Relaxed structures: Sc on InGaAs2(110)

The contact is strained to fit the semiconductor's face, in one or more orientations, and the learned potential PET-MAD chose the terminations. DFT then relaxed each cell, with the semiconductor's middle held.

A periodic cell with two interfaces (As54Ga25In24Sc54), relaxed in r2SCAN:
157
Lattice="8.3083 5.9201 0 -8.3083 5.9201 0 -1.6139 0.0628 38.1922" pbc="T T T"
Ga -8.308 5.92 1.038
Ga -4.154 5.92 1.038
Ga 0 5.92 1.038
Ga 4.154 5.92 1.038
As -6.231 7.283 1.038
As -2.077 7.283 1.038
As 2.077 7.283 1.038
As 6.231 7.283 1.038
In -2.077 2.96 3.116
In 2.077 2.96 3.116
As -4.154 4.557 3.116
As 0 4.557 3.116
As 4.154 4.557 3.116
In -2.077 8.88 3.116
In 2.077 8.88 3.116
As 0 10.477 3.116
As -2.077 1.363 5.193
Ga -8.308 5.92 5.193
Ga -4.154 5.92 5.193
Ga 0 5.92 5.193
Ga 4.154 5.92 5.193
As -6.231 7.283 5.193
As -2.077 7.283 5.193
As 2.077 7.283 5.193
As 0 4.478 7.169
As -4.131 4.556 7.235
In -1.998 8.953 7.21
In 2.06 8.988 7.171
As 4.157 4.524 7.27
As 0.008 10.607 7.262
In 2.089 2.845 7.409
In -2.113 2.868 7.381
Ga 0.108 6.057 9.012
As 2.257 7.301 9.242
Ga 4.34 5.913 9.324
As -1.544 7.768 9.485
Ga -4.576 5.272 9.585
As -6.322 7.155 9.601
Ga -0.199 11.661 9.577
As -2.106 1.552 9.685
Sc -3.852 7.817 10.676
As -0.049 4.429 10.858
Ga -0.509 9.564 11.015
In 2.248 9.365 11.154
Sc -2.657 3.908 11.272
As 3.929 4.473 11.389
Sc 1.844 6.199 11.62
Sc 1.131 2.319 11.994
As -2.978 6.386 12.623
Ga -2.365 9.856 12.863
Ga -0.61 5.593 12.976
In -5.854 5.605 13.38
In 7.091 6.362 13.353
In 3.771 8.565 13.508
Sc -0.122 8.357 13.709
Ga -1.267 3.105 13.841
Sc 3.84 5.604 14.068
As 1.97 3.592 14.188
Sc -4.049 7.952 14.542
Sc -2.774 5.037 14.882
Sc 0.52 5.494 15.529
As 0.422 10.406 15.483
Sc 0.664 1.582 15.565
Sc -2.129 10.22 15.801
Sc -2.895 1.831 15.928
As -1.542 7.278 16.001
Sc -5.434 4.19 16.124
As 2.804 6.802 16.497
Sc 3.028 3.864 16.628
As -5.293 6.921 16.875
As 0.313 3.662 17.529
Sc 0.366 8.335 17.702
Sc -8.028 5.453 18.073
Sc -3.14 8.205 18.128
Sc -1.45 5.556 18.401
Sc 5.013 5.622 18.537
Sc 3.682 8.372 18.567
Sc 1.758 5.639 18.724
Sc -1.493 2.138 18.859
Sc 1.878 2.027 19.115
Sc -4.483 5.445 19.108
Sc -1.434 9.771 20.317
Sc 1.701 9.901 20.525
Sc 3.522 3.865 20.753
Sc 0.201 4.13 20.806
Sc 0.155 7.197 20.821
Sc -0.071 0.798 21.125
Sc 3.173 7.014 21.075
Sc -2.844 7.037 21.156
Sc -2.983 3.453 21.463
Sc 5.602 5.906 22.326
Sc -5.534 6.62 22.305
Sc -1.305 8.732 23.339
Sc -1.13 5.56 23.383
Sc 1.641 8.884 23.406
Sc 1.889 5.754 23.473
Sc 0.654 2.783 23.589
As 3.992 7.781 23.567
Sc -4.258 9.417 23.657
Sc -8.108 5.676 23.931
As -3.367 7.004 24.147
Sc -3.829 4.451 24.49
As -2.228 10.773 24.929
Sc -2.168 1.756 25.064
As 0.294 7.239 25.356
As 2.398 4.083 25.53
As -6.217 4.643 25.511
Sc -5.609 7.262 25.872
As 0.118 1.538 26.123
Sc -0.157 4.28 26.17
Sc 3.071 8.207 26.311
Sc -2.134 6.743 26.624
Sc -0.281 9.713 26.629
As -2.855 3.732 26.912
Sc 4.519 4.614 27.087
Sc 0.779 6.919 28.105
Sc -1.357 1.866 28.448
In -4.309 7.781 28.379
Ga -0.975 4.861 28.672
As -1.713 11.031 28.74
In 1.756 9.625 28.828
In 1.51 3.429 28.937
In 3.692 6.926 28.885
Sc -3.637 4.557 29.36
Sc -1.605 8.531 29.455
As -3.05 2.136 30.625
Ga 2.189 5.471 30.651
As 0.61 1.511 30.78
Ga -5.917 5.726 30.757
Ga -1.521 5.846 30.935
As -3.684 7.174 30.9
As 0.433 7.382 30.86
Ga -1.456 0.195 31.01
In -3.691 3.023 33
In 0.463 3.023 33
As -5.768 4.62 33
As -1.614 4.62 33
As 2.54 4.62 33
In -3.691 8.943 33
In 0.463 8.943 33
As -1.614 10.54 33
Ga -5.768 5.983 35.077
Ga -1.614 5.983 35.077
Ga 2.54 5.983 35.077
Ga 6.694 5.983 35.077
As -7.845 7.346 35.077
As -3.691 7.346 35.077
As 0.463 7.346 35.077
As 4.617 7.346 35.077
In -3.691 3.023 37.154
In 0.463 3.023 37.154
As -5.768 4.62 37.154
As -1.614 4.62 37.154
As 2.54 4.62 37.154
In -3.691 8.943 37.154
In 0.463 8.943 37.154
As -1.614 10.54 37.154

A periodic cell with two interfaces (As40Ga19In17Sc49), relaxed in r2SCAN:
125
Lattice="0 5.9201 0 -12.4624 0 0 -0.576 1.6528 40.4181" pbc="T T T"
As -10.385 1.363 1.038
As -6.231 1.363 1.038
As -2.077 1.363 1.038
Ga -12.462 5.92 1.038
Ga -8.308 5.92 1.038
Ga -4.154 5.92 1.038
In -10.385 2.96 3.116
In -6.231 2.96 3.116
In -2.077 2.96 3.116
As -12.462 4.557 3.116
As -8.308 4.557 3.116
As -4.154 4.557 3.116
As -10.385 1.363 5.193
As -6.231 1.363 5.193
As -2.077 1.363 5.193
Ga -12.462 5.92 5.193
Ga -8.308 5.92 5.193
Ga -4.154 5.92 5.193
As -4.198 4.639 7.16
In -6.287 2.887 7.34
As -8.323 4.534 7.348
In -2.119 2.952 7.425
As -12.105 4.817 7.408
In -10.327 2.661 7.583
Sc -1.939 6.011 7.964
Sc -5.132 0.568 8.899
Ga -11.791 0.779 9.027
Sc -0.276 3.271 9.758
Ga -7.533 5.137 9.759
Ga -2.961 1.901 10.044
As -7.311 1.742 10.138
Sc -5.259 3.499 10.176
As -2.955 4.995 10.282
As -10.365 3.804 10.929
Sc -9.816 0.806 11.103
Sc -0.971 0.483 11.521
Sc -8.017 3.665 12.089
Sc -5.252 0.581 12.21
Sc -2.702 3.364 12.423
In -12.106 3.652 12.918
As -7.894 6.296 12.997
As -5.393 3.531 13.129
As -11.603 0.815 13.375
As -2.781 0.787 13.426
Sc -9.735 5.175 14.601
Sc -7.408 2.136 14.921
Sc -1.229 2.311 15.02
Sc -3.599 4.815 15.062
Sc -6.656 5.115 15.209
Sc -4.393 1.936 15.278
Sc -0.504 5.307 15.291
Sc -10.534 2.273 15.384
Sc -9.044 6.377 17.554
Sc -4.979 3.945 17.705
Sc -11.231 4.185 17.65
Sc -2.803 6.454 17.732
Sc -8.209 3.39 17.763
Sc -1.931 3.507 17.805
Sc -6.037 0.984 17.871
Sc -12.226 1.171 17.901
Sc -10.581 2.568 20.23
Sc -6.594 4.804 20.237
Sc -0.347 4.865 20.285
Sc -1.394 1.889 20.43
Sc -4.436 2.336 20.359
Sc -7.606 1.867 20.513
Sc -3.515 5.237 20.455
Sc -9.743 5.485 20.487
Sc -12.039 0.931 22.765
Sc -5.833 6.478 22.829
Sc -1.922 3.57 22.892
Sc -11.238 3.928 23.026
Sc -8.08 3.983 23.002
Sc -2.67 6.544 23.161
Sc -5.007 3.568 23.338
Sc -8.969 6.849 23.375
As -0.721 5.246 24.71
As -6.974 2.244 24.778
As -10.786 2.132 24.957
As -3.345 2.315 25.036
Sc -6.9 5.376 25.701
Sc -10.631 5.392 25.769
Sc -3.168 4.845 25.921
Sc -0.847 2.058 25.985
Sc -8.812 2.541 26.722
Ga -0.73 5.495 27.356
As -8.75 5.747 27.589
As -4.984 5.745 27.554
In -11.429 3.51 28.209
Ga -6.478 3.688 28.209
Ga -1.945 3.364 28.308
Sc -11.109 6.61 29.005
Sc -2.773 6.65 29.017
Sc -6.742 6.914 29.181
Ga -9.029 2.733 29.64
In -6.902 4.333 30.883
In -2.6 4.261 30.857
In -10.899 4.376 31.021
As -4.689 6.244 30.991
As -0.593 6.204 30.972
As -8.93 6.436 31.016
Ga -4.706 1.579 33.111
Ga -0.599 1.574 33.092
As -6.774 3.008 33.149
As -2.652 2.983 33.133
Ga -8.878 1.673 33.179
As -10.992 2.978 33.204
In -10.961 4.613 35.225
In -6.807 4.613 35.225
In -2.653 4.613 35.225
As -8.884 6.21 35.225
As -4.73 6.21 35.225
As -0.576 6.21 35.225
Ga -8.884 1.653 37.303
Ga -4.73 1.653 37.303
Ga -0.576 1.653 37.303
As -10.961 3.015 37.303
As -6.807 3.015 37.303
As -2.653 3.015 37.303
In -10.961 4.613 39.38
In -6.807 4.613 39.38
In -2.653 4.613 39.38
As -8.884 6.21 39.38
As -4.73 6.21 39.38
As -0.576 6.21 39.38

A periodic cell with two interfaces (As50Ga20In22Sc67), relaxed in r2SCAN:
159
Lattice="8.3083 0 0 0 11.8402 0 2.4343 1.1837 38.5284" pbc="T T T"
As 2.077 1.363 1.038
As 6.231 1.363 1.038
Ga 4.154 5.92 1.038
Ga 8.308 5.92 1.038
As 2.077 7.283 1.038
As 6.231 7.283 1.038
Ga 4.154 11.84 1.038
Ga 8.308 11.84 1.038
In 2.077 2.96 3.116
In 6.231 2.96 3.116
As 4.154 4.557 3.116
As 8.308 4.557 3.116
In 2.077 8.88 3.116
In 6.231 8.88 3.116
As 4.154 10.478 3.116
As 8.308 10.478 3.116
As 2.077 1.363 5.193
As 6.231 1.363 5.193
Ga 4.154 5.92 5.193
Ga 8.308 5.92 5.193
As 2.077 7.283 5.193
As 6.231 7.283 5.193
Ga 4.154 11.84 5.193
Ga 8.308 11.84 5.193
As 8.406 10.546 7.234
In 2.11 2.968 7.326
As 4.213 4.512 7.268
As 8.253 4.715 7.254
As 4.14 10.411 7.328
In 6.161 2.721 7.41
In 6.324 8.663 7.527
In 2.008 8.456 7.626
Ga 8.157 6.779 8.667
Sc 2.168 11.467 8.905
Sc 8.093 3.309 9.43
Ga 7.353 11.196 9.419
In 4.363 5.121 9.875
Ga 4.903 10.95 10.041
As 2.101 2.126 10.132
As 4.239 7.972 10.204
As 6.286 1.566 10.469
Sc 1.679 7.458 10.725
Sc 6.717 8.587 10.795
As 0.902 10.043 10.821
Ga 7.621 5.725 10.884
Sc 8.759 0.84 11.9
Sc 3.975 1.253 11.903
Sc 1.767 4.188 11.922
Sc 6.375 3.635 12.152
Sc 3.62 9.739 12.207
Sc 4.602 6.379 12.535
In 6.227 11.374 13.053
As 3.93 3.667 13.345
Sc 7.954 6.343 13.434
Sc 8.76 9.588 13.391
As 2.19 7.407 13.469
As 6.048 8.417 13.534
As 8.368 2.953 13.713
As 2.394 11.756 13.689
Sc 2.322 2.28 15.139
Sc 7.671 0.93 15.435
Sc 3.046 5.441 15.352
Sc 3.861 8.572 15.387
Sc 5.547 3.378 15.451
Sc 4.539 11.923 15.513
Sc 6.144 6.65 15.809
Sc 6.839 9.745 15.839
Sc 8.389 4.444 15.932
Sc 9.18 7.634 15.998
Sc 1.595 10.745 16.056
Sc 4.27 1.888 18.012
Sc 2.094 4.034 18.139
Sc 5.122 5.093 18.191
Sc 2.864 7.277 18.181
Sc 3.584 10.426 18.193
Sc 1.327 0.833 18.336
Sc 7.367 2.878 18.295
Sc 6.635 11.647 18.332
Sc 5.87 8.399 18.407
Sc 8.122 6.125 18.543
Sc 8.774 9.432 18.663
Sc 5.499 3.231 20.643
Sc 3.213 5.358 20.661
Sc 4.715 11.845 20.676
Sc 3.941 8.607 20.785
Sc 2.535 2.171 20.877
Sc 6.253 6.648 20.905
Sc 9.283 7.566 21.015
Sc 1.754 10.822 21.043
Sc 8.464 4.264 21.118
Sc 7.66 1.078 21.312
Sc 6.88 9.751 21.413
Sc 5.438 5.084 23.154
Sc 3.016 7.061 23.212
Sc 4.789 1.706 23.318
Sc 2.514 3.96 23.441
Sc 3.943 10.322 23.491
Sc 8.292 6.192 23.583
Sc 1.659 0.751 23.66
Sc 9.177 9.275 23.694
Sc 7.719 3.042 24.092
Sc 5.873 8.066 24.244
Sc 6.984 11.341 24.33
As 5.024 3.597 25.262
As 3.187 8.533 25.501
As 3.99 12.119 25.616
As 9.541 5.013 25.653
As 8.495 1.178 25.962
Sc 3.805 5.873 26.039
As 7.716 9.185 26.037
Sc 2.54 2.501 26.354
Sc 1.688 10.807 26.381
Sc 6.835 5.248 26.56
Sc 5.149 9.966 26.7
Sc 6.027 1.658 26.779
Sc 9.574 7.417 27.122
In 4.862 3.851 28.43
In 9.154 4.069 28.58
Sc 8.753 1.246 28.8
As 7.56 6.556 28.828
Sc 7.604 9.346 28.814
Sc 5.005 7.003 28.852
Sc 3.816 1.07 28.985
As 2.677 5.943 29.046
As 6.352 11.862 29.033
In 1.912 10.64 29.277
In 4.543 9.834 29.464
As 8.485 2.65 31.146
As 4.309 2.652 31.128
As 8.918 8.694 31.159
Ga 2.16 1.089 31.257
Ga 6.384 1.279 31.316
Ga 2.519 7.088 31.253
Ga 7.072 7.052 31.294
As 4.783 8.195 31.459
In 4.511 4.144 33.336
In 8.666 4.144 33.336
As 2.434 5.741 33.336
As 6.588 5.741 33.336
In 4.511 10.064 33.336
In 8.666 10.064 33.336
As 2.434 11.661 33.336
As 6.588 11.661 33.336
Ga 2.434 1.184 35.413
Ga 6.588 1.184 35.413
As 4.511 2.546 35.413
As 8.666 2.546 35.413
Ga 2.434 7.104 35.413
Ga 6.588 7.104 35.413
As 4.511 8.466 35.413
As 8.666 8.466 35.413
In 4.511 4.144 37.49
In 8.666 4.144 37.49
As 2.434 5.741 37.49
As 6.588 5.741 37.49
In 4.511 10.064 37.49
In 8.666 10.064 37.49
As 2.434 11.661 37.49
As 6.588 11.661 37.49
